Relaxed structures: I4/mmm CsAuCl3(100) on P3121 Te(10-10)

1 cell of CsAuCl3(100) on 3 of Te(10-10), with [010] along [1-21-3]; the film is strained by +3.5% and −2.5% in the plane and −0.5% along its normal. The learned potential PET-MAD placed the film on the substrate, for up to three pairs of terminations. DFT then relaxed up to 6 Å on each side of the interface, with the rest of the substrate held and the rest of the film rigid, and the same atoms of each slab alone.

The interface (14 Au, 42 Cl, 14 Cs and 54 Te atoms), relaxed in r2SCAN+rVV10:
124
Lattice="4.4666 5.9503 0 -8.9331 5.9503 0 0 0 64" pbc="T T F"
Te -6.184 5.838 7.768
Te -1.718 5.838 7.768
Te 2.749 5.838 7.768
Te 1.069 1.902 8.681
Te -3.398 7.852 8.681
Te 1.069 7.852 8.681
Te -1.65 3.876 9.793
Te 2.817 3.876 9.793
Te -1.65 9.826 9.793
Te -8.361 5.936 11.688
Te -3.894 5.936 11.688
Te 0.573 5.936 11.688
Te -1.185 1.983 12.702
Te -5.651 7.934 12.702
Te -1.185 7.934 12.702
Te -3.874 3.967 13.728
Te 0.592 3.967 13.728
Te -3.874 9.917 13.728
Te -6.107 5.95 15.544
Te -1.641 5.95 15.544
Te 2.826 5.95 15.544
Te 1.048 1.983 16.57
Te -3.418 7.934 16.57
Te 1.048 7.934 16.57
Te -1.641 3.967 17.596
Te 2.826 3.967 17.596
Te -1.641 9.917 17.596
Te -8.341 5.95 19.412
Te -3.874 5.95 19.412
Te 0.592 5.95 19.412
Te -1.185 1.983 20.438
Te -5.651 7.934 20.438
Te -1.185 7.934 20.438
Te -3.874 3.967 21.464
Te 0.592 3.967 21.464
Te -3.874 9.917 21.464
Te -6.107 5.95 23.28
Te -1.641 5.95 23.28
Te 2.826 5.95 23.28
Te 1.048 1.983 24.306
Te -3.418 7.934 24.306
Te 1.048 7.934 24.306
Te -1.627 3.984 25.311
Te 2.841 3.985 25.308
Te -1.633 9.925 25.328
Te 0.544 6.008 27.064
Te -8.338 5.961 27.224
Te -3.966 5.958 27.198
Te -1.405 7.876 28.043
Te -1.172 2.046 28.233
Te -5.826 7.969 28.232
Te 0.653 4.016 29.043
Te -4.142 3.942 29.088
Te -4.07 9.979 29.241
Cl -1.891 4.885 31.242
Cl 0.514 7.389 31.161
Cl -3.116 7.99 32.342
Au -5.079 9.147 32.403
Cl 1.877 4.332 32.553
Cs -0.766 1.694 32.776
Au -0.646 6.144 32.783
Cs -5.006 4.629 32.904
Cl 0.428 7.44 34.434
Cl -1.635 4.851 34.471
Cl -3.808 10.77 34.647
Cl -6.271 7.487 34.65
Cl -0.921 1.835 36.346
Cs 1.677 4.617 36.32
Au -7.272 6.149 36.316
Cs -2.843 7.675 36.336
Au -2.815 3.161 36.381
Cl -4.707 4.49 36.407
Cl -6.279 7.49 37.982
Cl -3.8 10.749 37.981
Cl -1.567 4.8 38.307
Cl 0.422 7.489 38.309
Cs -0.572 1.689 39.966
Cl 1.997 4.49 39.971
Cs -5.042 4.651 39.969
Au -0.573 6.144 39.967
Cl -3.144 7.802 39.969
Au -5.04 9.12 39.968
Cl -1.566 4.799 41.625
Cl 0.421 7.49 41.627
Cl -6.278 7.489 41.954
Cl -3.8 10.75 41.951
Cl -0.91 1.851 43.613
Au -2.807 3.17 43.612
Cl -4.703 4.49 43.615
Cs 1.658 4.651 43.613
Au -7.273 6.144 43.611
Cs -2.805 7.639 43.611
Cl -6.279 7.49 45.271
Cl -3.8 10.749 45.269
Cl -1.567 4.8 45.595
Cl 0.422 7.489 45.598
Cs -0.572 1.689 47.255
Cl 1.997 4.49 47.26
Cs -5.042 4.651 47.257
Au -0.573 6.144 47.255
Cl -3.144 7.802 47.258
Au -5.04 9.12 47.257
Cl -1.566 4.799 48.914
Cl 0.421 7.49 48.915
Cl -6.278 7.489 49.242
Cl -3.8 10.75 49.24
Cl -0.933 1.823 50.921
Au -2.805 3.169 50.938
Cl -4.681 4.51 50.922
Cs 1.661 4.627 50.913
Au -7.272 6.143 50.905
Cs -2.803 7.66 50.911
Cl -6.292 7.465 52.584
Cl -3.783 10.765 52.579
Cl -1.533 4.832 52.927
Cl 0.394 7.454 52.928
Cs -0.72 1.704 54.478
Cs -4.879 4.632 54.48
Au -0.571 6.144 54.61
Au -5.041 9.119 54.612
Cl 1.972 4.397 54.665
Cl -3.127 7.88 54.671
Cl -1.575 4.76 56.195
Cl 0.43 7.529 56.197

The strained slab of I4/mmm CsAuCl3(100) alone (14 Au, 42 Cl and 14 Cs atoms), relaxed in r2SCAN+rVV10:
70
Lattice="4.4666 5.9503 0 -8.9331 5.9503 0 0 0 38.4" pbc="T T F"
Cl -1.542 4.784 6.629
Cl 0.449 7.504 6.63
Cl 1.999 4.402 8.196
Au -0.549 6.145 8.223
Cl -3.105 7.883 8.181
Au -5.02 9.117 8.212
Cs -0.719 1.699 8.328
Cs -4.836 4.64 8.32
Cl -1.52 4.829 9.893
Cl 0.416 7.462 9.895
Cl -6.27 7.466 10.251
Cl -3.767 10.769 10.25
Cl -0.911 1.834 11.9
Au -2.788 3.17 11.905
Cl -4.664 4.505 11.896
Cs 1.679 4.626 11.892
Au -7.254 6.144 11.914
Cs -2.793 7.662 11.89
Cl -6.263 7.491 13.57
Cl -3.784 10.75 13.569
Cl -1.552 4.801 13.895
Cl 0.437 7.49 13.897
Cs -0.556 1.69 15.554
Cl 2.012 4.491 15.559
Cs -5.027 4.652 15.556
Au -0.558 6.145 15.555
Cl -3.128 7.803 15.557
Au -5.025 9.121 15.556
Cl -1.551 4.8 17.213
Cl 0.437 7.491 17.214
Cl -6.263 7.49 17.541
Cl -3.785 10.752 17.539
Cl -0.895 1.852 19.201
Au -2.792 3.171 19.2
Cl -4.688 4.491 19.203
Cs 1.673 4.653 19.201
Au -7.257 6.145 19.199
Cs -2.79 7.64 19.198
Cl -6.263 7.491 20.858
Cl -3.784 10.75 20.857
Cl -1.552 4.801 21.183
Cl 0.437 7.49 21.186
Cs -0.556 1.69 22.843
Cl 2.012 4.491 22.848
Cs -5.027 4.652 22.845
Au -0.558 6.145 22.843
Cl -3.128 7.803 22.845
Au -5.025 9.121 22.845
Cl -1.551 4.8 24.501
Cl 0.437 7.491 24.503
Cl -6.263 7.49 24.83
Cl -3.785 10.752 24.827
Cl -0.918 1.824 26.509
Au -2.79 3.17 26.526
Cl -4.665 4.511 26.51
Cs 1.676 4.628 26.501
Au -7.256 6.144 26.493
Cs -2.788 7.661 26.499
Cl -6.276 7.466 28.172
Cl -3.767 10.766 28.167
Cl -1.518 4.833 28.515
Cl 0.409 7.455 28.516
Cs -0.705 1.705 30.066
Cs -4.863 4.633 30.067
Au -0.555 6.145 30.198
Au -5.025 9.12 30.2
Cl 1.987 4.399 30.253
Cl -3.112 7.881 30.259
Cl -1.56 4.761 31.783
Cl 0.445 7.531 31.784
